Relaxed structures: amorphous Hf86Y14 oxynitride with 22% N

A learned potential made each cell by melting and quenching, and DFT then relaxed it at 0 K.

A cell of the glass, with its volume free (Hf30N13O48Y5), relaxed in r2SCAN+rVV10:
96
Lattice="10.744 0 0 0 10.744 0 0 0 10.744" pbc="T T T"
Hf 3.395 9.975 0.062
O 9.741 3.117 0.407
O 10.658 6.063 0.47
Hf 10.588 10.19 0.471
Hf 8.115 1.793 0.819
O 2.718 6.346 0.919
O 1.694 2.997 1.05
Y 6.152 4.617 1.132
Hf 3.548 2.128 1.298
Hf 4.609 7.559 1.349
O 1.446 0.206 1.586
Hf 9.311 4.951 1.569
O 10.223 8.661 1.675
Hf 0.959 7.209 1.823
O 2.881 8.693 1.849
O 9.814 1.004 1.908
N 4.265 0.228 2.017
O 7.667 3.312 2.139
O 4.501 3.647 2.304
O 7.319 0.642 2.407
O 7.683 5.85 2.453
Hf 0.637 2.189 2.632
O 6.09 8.463 2.803
O 4.989 6.195 2.934
N 10.212 6.352 3.005
O 9.989 3.675 3.133
Y 8.599 7.884 3.134
O 2.614 1.719 3.223
Hf 2.543 10.351 3.229
Hf 5.815 10.411 3.198
O 2.009 6.364 3.447
Hf 3.551 4.887 3.574
O 1.757 3.86 3.7
Hf 8.91 0.92 3.835
O 1.107 8.988 4.048
Y 7.596 4.153 4.147
N 0.213 1.187 4.413
Hf 0.207 5.086 4.455
O 3.823 8.861 4.463
Hf 5.481 7.431 4.637
N 8.996 9.844 4.589
O 4.113 3.603 5.026
Hf 2.192 7.623 5.114
N 7.484 7.572 5.092
N 8.096 2.236 5.195
Hf 2.304 2.457 5.242
O 3.803 6.224 5.292
N 5.948 10.467 5.27
O 2.637 0.381 5.355
O 9.059 5.032 5.489
O 6.185 5.317 5.493
Hf 0.199 10.141 5.655
N 0.68 3.557 5.962
O 1.074 6.17 5.984
Hf 7.659 9.33 6.161
Hf 3.983 9.918 6.523
Hf 9.671 2.704 6.566
O 5.216 8.154 6.639
Y 6.456 1.57 6.715
Hf 7.665 6.242 6.662
N 1.857 8.937 6.689
Hf 4.549 4.937 6.793
O 9.63 9.191 6.986
O 10.372 0.883 7.065
O 2.975 3.493 7.121
O 4.371 0.942 7.449
Hf 1.266 4.759 7.594
O 7.495 10.706 7.712
O 8.132 2.644 7.935
O 5.52 3.335 7.891
O 6.121 5.689 7.987
O 7.45 7.849 8.039
O 8.745 5.334 8.074
N 3.402 6.252 8.247
O 10.602 3.528 8.396
Hf 1.986 8.01 8.491
O 3.778 9.13 8.516
Hf 9.333 10.563 8.531
O 0.646 6.484 8.593
Hf 3.828 2.432 8.779
Hf 7.303 4.135 8.944
Hf 5.375 7.672 8.863
O 2.165 3.85 9.336
Y 9.415 6.854 9.496
O 0.224 0.807 9.639
O 9.949 8.974 9.61
Hf 0.606 2.682 10.044
N 3.21 1.166 10.192
Hf 3.424 5.331 10.155
O 1.649 9.012 10.265
O 6.851 2.827 10.425
O 8.639 0.201 10.469
O 4.375 3.537 10.503
O 8.048 5.257 10.593
N 5.22 6.232 10.561
N 5.115 8.858 10.632

A cell of the glass, with its volume free (Hf33N15O51Y5), relaxed in r2SCAN+rVV10:
104
Lattice="10.9545 0 0 0 10.9545 0 0 0 10.9545" pbc="T T T"
N 1.406 4.037 0.191
O 1.477 1.404 0.35
O 10.025 2.375 0.388
Hf 3.412 7.95 0.473
Hf 0.748 5.924 0.715
O 10.737 10.129 0.669
O 4.739 3.879 0.809
O 6.978 6.826 0.799
O 9.65 5.442 1.036
O 2.599 9.765 1.081
O 8.055 10.54 1.212
N 7.31 1.997 1.269
Hf 8.519 3.641 1.418
O 9.111 8.301 1.414
Hf 6.887 8.86 1.362
Hf 5.568 5.462 1.744
O 1.925 7.183 1.748
Hf 0.934 2.76 1.832
Y 3.751 0.316 2.119
O 4.556 7.272 2.289
O 5.679 10.083 2.365
Hf 8.526 6.634 2.497
O 1.205 4.692 2.707
N 7.378 4.837 2.668
Hf 10.328 9.733 2.681
O 2.621 2.206 2.785
Hf 7.134 0.641 2.924
O 10.073 3.275 2.914
O 0 0.665 3.138
O 5.413 1.745 3.24
O 6.991 7.874 3.212
O 4.438 4.627 3.357
Y 2.831 6.155 3.459
O 3.398 9.617 3.613
O 8.662 10.052 3.718
N 10.059 6.68 3.759
Hf 5.152 8.618 4.036
O 8.286 1.729 4.176
Hf 10.676 4.734 4.199
O 0.591 9.078 4.185
Hf 3.934 2.776 4.25
Y 7.154 3.593 4.595
O 6.231 10.413 4.665
Hf 10.306 1.393 4.941
O 3.995 7.173 4.973
O 1.306 5.867 5.07
N 3.302 0.964 5.209
Hf 2.236 9.974 5.258
O 8.91 4.942 5.506
Hf 10.912 7.56 5.542
Hf 7.951 9.629 5.65
O 6.274 5.181 5.729
O 5.493 2.475 5.806
N 0.051 3.307 5.803
O 6.356 7.984 5.827
O 2.983 3.589 5.908
Hf 5.077 0.423 6.092
N 0.947 0.509 6.142
O 4.102 9.453 6.125
N 9.066 8.011 6.222
N 9.259 0.143 6.292
Hf 7.696 6.443 6.417
O 1.459 8.574 6.634
Hf 1.758 4.932 6.836
O 7.848 2.817 6.912
Hf 4.557 7.512 6.882
Hf 2.398 1.744 6.983
O 6.708 10.651 7.162
Hf 9.59 3.767 7.328
O 0.275 6.272 7.349
Y 6.051 3.976 7.568
O 3.015 6.269 7.674
Hf 8.067 0.964 7.85
Hf 10.764 10.916 7.817
O 4.032 0.713 7.864
O 8.21 5.265 8.013
O 5.816 6.231 7.997
O 1.933 3.489 8.335
O 5.412 8.664 8.338
N 9.998 1.908 8.376
Hf 1.299 7.623 8.705
O 1.463 0.903 8.815
N 0.328 9.376 9.096
O 4.858 3.31 9.176
O 10.34 4.336 9.162
N 8.886 10.538 9.27
Hf 4.573 10.168 9.379
O 7.165 1.688 9.545
O 8.117 7.57 9.546
N 2.913 9.083 9.563
Hf 0.548 2.648 9.724
Hf 6.123 7.309 9.754
Hf 9.034 5.696 9.896
Y 3.339 4.609 10.04
N 10.692 6.996 10.126
O 2.243 6.578 10.273
Hf 9.669 8.846 10.272
Hf 1.499 10.483 10.497
O 7.634 4.329 10.662
Hf 8.644 0.956 10.813
Hf 5.741 2.421 10.818
O 4.686 6.256 10.783
O 4.605 0.776 10.9
N 5.414 8.921 10.879

A cell of the glass, with its volume free (Hf30N13O48Y5), relaxed in r2SCAN+rVV10:
96
Lattice="10.6222 0 0 0 10.6222 0 0 0 10.6222" pbc="T T T"
N 3.466 9.077 0.007
O 8.433 3.638 0.109
O 4.318 6.444 0.072
O 5.872 3.068 0.351
O 3.416 3.853 0.514
O 5.502 0.284 0.608
O 6.642 5.55 0.695
Hf 1.682 10.404 0.666
O 1.805 6.196 0.835
N 0.749 3.167 0.892
Hf 7.558 10.256 0.973
O 8.791 1.313 1.201
O 6.17 8.348 1.207
N 9.07 8.837 1.196
Hf 0.024 7.092 1.313
O 8.948 5.978 1.441
Hf 4.456 2.157 1.506
Hf 4.472 9.344 1.831
Hf 7.28 3.785 1.862
O 3.295 0.481 2.037
Hf 2.034 4.449 2.154
Hf 7.423 6.999 2.179
O 0.654 0.289 2.351
Hf 10.317 2.212 2.422
O 3.008 8.552 2.821
N 6.031 2.413 2.92
O 3.443 3.135 2.934
O 0.601 5.83 2.943
O 0.523 8.338 2.861
O 8.928 3.588 2.981
O 7.515 10.267 2.981
Hf 9.612 9.652 3.135
O 6.663 5.389 3.18
O 3.144 5.739 3.354
O 0.973 3.327 3.736
O 8.466 7.716 3.726
O 5.014 9.949 3.788
O 9.5 0.98 3.886
Hf 1.932 7.264 3.903
Y 2.854 0.109 4.239
Hf 6.298 0.82 4.204
Y 4.787 4.498 4.163
Y 9.868 4.973 4.428
O 9.8 9.442 5.22
O 2.487 8.781 5.339
O 4.567 1.227 5.42
O 0.347 7.152 5.356
O 3.336 3.847 5.745
O 7.558 0.594 5.791
N 1.231 0.875 5.839
Hf 9.686 0.914 5.842
Hf 1.385 2.976 5.779
Hf 8.572 7.723 5.81
N 9.866 2.996 5.851
N 4.436 6.329 5.886
N 8.352 5.704 6
N 6.212 3.786 6.294
O 1.12 4.963 6.421
O 6.691 8.023 6.416
Hf 0.749 8.826 6.539
Y 4.373 8.472 6.622
Hf 6.287 5.857 6.731
Hf 4.61 2.638 6.925
Hf 8.312 3.663 6.967
Hf 3.03 5.485 7.167
O 2.472 2.488 7.607
N 9.667 7.945 7.596
O 10.32 10.379 7.63
Y 7.087 0.103 7.836
O 1.715 7.421 7.773
Hf 10.605 6.051 7.85
O 2.876 10.017 7.876
O 8.289 1.95 8.109
Hf 1.424 0.82 8.158
O 5.338 1.321 8.283
O 4.165 4.203 8.344
N 9.26 4.662 8.418
O 4.076 7.143 8.369
O 5.576 9.274 8.555
O 0.317 2.477 8.802
N 6.454 5.762 8.781
O 1.801 5.255 8.972
Hf 4.191 10.619 9.42
Hf 9.631 8.885 9.548
Hf 5.782 7.591 9.709
O 8.246 10.528 9.665
Hf 1.896 3.315 9.797
O 7.786 7.815 9.753
Hf 9.319 1.985 9.878
Hf 8.333 5.602 9.94
O 10.133 6.725 9.873
Hf 2.542 7.259 9.878
O 0.152 0.249 10.032
N 2.675 1.248 10.032
Hf 5.106 4.696 10.088
O 0.938 8.557 10.539

A cell of the glass, with its volume free (Hf33N15O51Y5), relaxed in r2SCAN+rVV10:
104
Lattice="10.9302 0 0 0 10.9302 0 0 0 10.9302" pbc="T T T"
O 2.798 0.64 0.045
O 5.527 8.472 0.032
Y 3.852 7.14 0.08
Hf 4.343 1.906 0.176
N 7.501 1.059 0.299
Hf 6.291 10.314 0.507
O 0.238 9.998 0.58
Hf 6.791 4.602 0.75
O 0.046 4.381 0.921
O 8.075 9.279 0.995
N 10.565 7.183 1.225
O 2.451 8.569 1.224
O 2.861 3.006 1.311
O 2.284 5.694 1.415
O 5.169 5.869 1.476
Hf 1.915 10.685 1.459
O 5.121 0.539 1.565
O 5.493 3.179 1.606
Hf 9.994 2.639 1.827
N 7.767 6.212 1.832
N 8.059 3.49 2.085
Hf 8.914 7.939 2.262
N 0.852 1.194 2.549
Y 3.861 4.52 2.566
Hf 6.85 1.809 2.734
Hf 0.502 5.842 2.718
O 5.027 8.719 2.845
Hf 6.055 6.927 3.032
O 9.086 1.301 3.092
O 2.975 10.559 3.235
O 10.346 4.03 3.402
Hf 3.085 8.085 3.482
O 6.928 10.772 3.529
N 1.207 7.545 3.647
O 9.752 9.441 3.686
O 5.02 1.431 3.827
Hf 8.273 4.658 3.827
O 7.519 8.137 3.808
O 9.732 6.524 3.934
Hf 2.623 1.675 3.961
Hf 10.622 0.459 4.068
N 4.122 6.379 4.167
Hf 4.942 10.366 4.184
O 1.528 4.926 4.29
N 3.696 3.413 4.478
O 6.74 5.764 4.524
N 7.055 2.791 4.688
Hf 10.803 8.034 5.014
Hf 7.887 9.716 4.964
N 0.951 1.941 5.133
O 3.431 8.964 5.22
Hf 0.17 3.78 5.455
Hf 3.104 5.006 5.565
O 0.534 10.011 5.562
O 9.073 0.482 5.747
N 3.598 0.83 5.731
Hf 5.131 2.407 5.658
O 9.091 4.11 5.663
N 6.068 9.573 5.837
Hf 8.263 2.307 6.279
Y 5.719 6.928 6.317
O 9.233 8.863 6.498
Hf 2.48 10.277 6.459
N 0.56 7.283 6.828
O 1.502 4.53 6.865
O 3.889 3.379 7.064
O 6.383 1.269 7.151
O 10.383 2.568 7.181
O 6.052 4.704 7.161
O 3.763 6.089 7.253
Hf 10.239 10.562 7.396
O 7.733 6.889 7.534
O 1.124 0.313 7.783
Y 1.957 2.388 7.752
Hf 5.526 10.175 7.78
Hf 9.775 7.324 8.038
O 3.617 10.045 7.982
O 5.463 8.181 8.097
O 7.928 3.048 8.161
Hf 1.877 6.543 8.196
O 9.613 5.116 8.405
Hf 7.558 5.066 8.456
O 9.079 0.858 8.637
Hf 4.585 4.455 8.699
O 10.336 9.189 8.98
Hf 9.85 2.994 9.097
O 7.149 9.931 9.244
Hf 6.988 1.511 9.32
O 0.82 3.471 9.34
Hf 6.759 7.812 9.536
O 2.457 8.015 9.461
O 3.301 2.981 9.609
N 0.346 6.54 9.587
O 5.251 0.507 9.747
O 3.074 5.44 9.737
N 6.041 5.81 9.744
O 5.829 3.138 9.879
O 8.643 7.188 9.884
O 8.402 4.27 10.373
Y 9.33 10.705 10.627
Hf 0.851 8.246 10.732
Hf 9.813 5.811 10.785
O 10.137 1.925 10.873
Hf 1.928 4.143 10.87

A cell of the glass, with its volume free (Hf31N14O50Y6), relaxed in r2SCAN+rVV10:
101
Lattice="10.793 0 0 0 10.793 0 0 0 10.793" pbc="T T T"
Hf 2.818 0.167 0.109
Y 4.753 5.428 0.174
O 8.042 8.212 0.208
Hf 10.785 1.79 0.311
Hf 8.239 3.904 0.337
O 10.673 7.908 0.556
Hf 1.793 7.858 0.93
O 9.491 5.403 0.974
Hf 6.119 8.934 0.954
O 1.072 3.502 1.086
O 4.443 10.114 1.096
O 10.01 10.743 1.076
O 4.14 1.713 1.324
O 6.755 2.905 1.62
O 7.289 10.581 1.604
N 1.5 0.938 1.653
N 9.43 2.788 1.719
O 3.645 4.281 1.806
O 1.085 5.952 1.824
Hf 9.307 7.311 1.896
O 6.04 5.59 2.027
O 3.6 7.252 2.25
Hf 2.572 2.541 2.41
O 7.419 7.886 2.517
O 1.701 9.107 2.511
Hf 5.007 0.49 2.841
Hf 10.564 4.311 2.787
Hf 0.256 10.573 2.903
Hf 5.447 3.888 3.078
Hf 2.66 5.622 3.116
O 5.494 9.095 3.059
Hf 8.243 2.195 3.249
N 9.866 8.779 3.308
O 9.794 6.105 3.521
Hf 5.854 6.9 3.539
Hf 7.891 9.719 3.606
O 9.249 0.518 3.707
Hf 3.361 8.827 3.691
N 1.637 3.851 3.83
N 3.491 10.775 3.903
O 6.701 0.769 3.998
N 4.264 2.443 3.975
N 4.376 5.244 4.29
N 9.565 3.354 4.385
O 6.964 3.484 4.369
O 1.747 6.974 4.457
O 0.946 0.707 4.617
O 7.151 6.183 4.814
Hf 10.59 7.611 4.877
O 4.653 7.731 5.018
Hf 3.36 3.734 5.4
O 2.388 9.039 5.503
N 7.701 9.052 5.464
Hf 0.025 2.301 5.639
Hf 2.631 0.269 5.843
Hf 8.387 4.788 5.8
Y 6.068 1.865 5.884
O 10.025 6.128 6.127
Hf 3.006 7.198 6.213
O 2.107 2.332 6.379
O 2.35 5.226 6.388
O 10.436 8.901 6.471
Y 6.364 7.508 6.59
O 4.448 0.602 6.744
O 9.608 1.056 6.745
O 4.735 3.449 6.942
O 7.484 3.227 6.962
Hf 8.639 9.902 7.01
N 10.227 3.663 7.096
O 7.073 0.515 7.409
Hf 0.626 5.327 7.523
N 7.483 5.762 7.476
N 4.473 8.567 7.589
O 1.682 10.665 7.566
N 1.814 7.341 7.844
O 7.304 8.734 8.125
Hf 8.989 2.443 8.197
Hf 5.478 10.252 8.187
Hf 6.166 4.408 8.33
Hf 0.844 9.097 8.298
Y 3.047 2.57 8.536
O 4.692 5.897 8.538
O 1.638 4.272 9
O 9.684 9.23 8.954
O 10.427 6.081 9.141
Hf 3.592 7.586 9.119
Y 8.399 6.957 9.178
O 4.23 0.69 9.407
O 7.352 2.867 9.519
O 9.377 1.012 9.638
O 4.762 3.472 9.787
O 1.64 1.513 9.873
O 9.901 3.485 9.956
N 2.235 9.112 10.106
O 6.576 10.363 10.051
O 7.005 5.326 10.176
O 2.525 6.278 10.544
Hf 8.671 10.138 10.538
Hf 0.708 5.101 10.591
O 5.04 7.682 10.617
Y 5.82 1.674 10.664

A cell of the glass, with its volume free (Hf33N15O51Y5), relaxed in r2SCAN+rVV10:
104
Lattice="11.0087 0 0 0 11.0087 0 0 0 11.0087" pbc="T T T"
O 0.192 3.807 0.057
Hf 1.311 2.174 0.353
N 5.421 8.368 0.472
Hf 3.94 4.115 0.56
O 10.422 10.081 0.703
O 2.185 5.481 0.765
O 0.684 7.621 0.752
Y 6.241 1.565 1.046
O 10.351 1.713 1.122
Hf 9.343 3.577 1.076
Hf 9.639 7.805 1.445
O 2.933 9.003 1.525
N 9.943 5.608 1.598
Hf 6.088 6.76 1.607
O 1.654 0.531 1.655
O 2.544 3.017 1.663
O 6.809 10.418 1.71
O 4.35 5.683 1.766
O 4.348 0.525 1.979
O 5.031 3.132 2.04
Hf 2.699 7.066 2.015
Hf 4.874 9.598 2.134
O 7.841 2.735 2.283
N 7.807 7.609 2.596
Hf 10.938 10.964 2.686
O 6.711 5.183 2.827
Hf 2.988 1.559 3.047
O 10.069 9.063 2.999
O 4.467 7.713 3.113
Hf 0.065 5.373 3.53
N 1.444 6.915 3.598
O 9.228 0.582 3.716
Y 7.969 9.636 3.724
Hf 5.601 3.766 3.807
O 9.904 3.48 3.989
O 5.767 9.79 3.982
O 1.084 9.964 4.034
O 1.158 1.466 4.072
Hf 7.865 6.216 4.097
Hf 8.309 2.293 4.245
O 6.292 1.813 4.422
O 3.788 2.974 4.372
N 1.308 4.24 4.626
O 3.632 0.362 4.717
N 9.813 6.338 4.837
Hf 0.363 8.234 4.936
O 4.813 5.243 5.128
O 7.246 4.226 5.174
O 6.742 7.309 5.299
Y 4.129 7.549 5.287
Hf 5.535 0.162 5.434
Hf 0.204 2.774 5.493
Hf 2.983 4.312 5.649
O 9.877 9.438 5.655
Hf 1.969 10.81 5.727
O 7.443 10.232 5.985
N 2.161 8.754 6.067
O 8.756 1.874 6.257
O 4.954 9.283 6.494
N 0.337 0.852 6.586
O 2.86 6.054 6.835
Hf 9.42 10.983 6.766
Hf 6.17 4.775 6.94
Hf 9.757 5.898 6.937
O 1.808 3.256 7.04
O 10.214 3.946 6.978
O 0.105 7.365 6.973
Hf 6.856 8.456 6.96
O 5.496 0.722 7.343
O 4.348 3.791 7.429
O 8.56 7.618 7.522
N 2.86 0.388 7.672
O 5.679 6.649 7.682
N 8.007 5.118 7.851
Hf 1.927 7.715 7.875
O 6.63 2.975 7.985
Hf 8.66 3.127 8.203
Hf 1.374 1.572 8.266
Hf 4.352 10.159 8.351
Hf 2.782 4.583 8.599
N 9.121 10.287 8.705
Hf 4.906 2.111 8.774
O 6.155 8.904 8.824
O 10.204 1.951 8.906
Hf 9.799 8.366 8.937
O 1.521 6.001 9.099
O 0.703 8.804 9.119
O 10.095 6.181 9.202
N 3.391 8.497 9.188
Hf 4.994 7.31 9.671
N 2.637 2.881 9.754
O 4.089 5.434 9.836
Hf 8.164 5.759 9.814
O 5.038 0.319 9.878
O 1.002 0.586 10.056
Hf 9.781 0.523 10.297
N 8.528 3.849 10.289
O 5.33 2.966 10.519
N 8.677 7.925 10.639
Y 7.131 9.736 10.618
O 7.909 0.873 10.713
Hf 0.464 5.79 10.846
O 6.422 6.003 10.784
Y 1.622 9.606 10.947
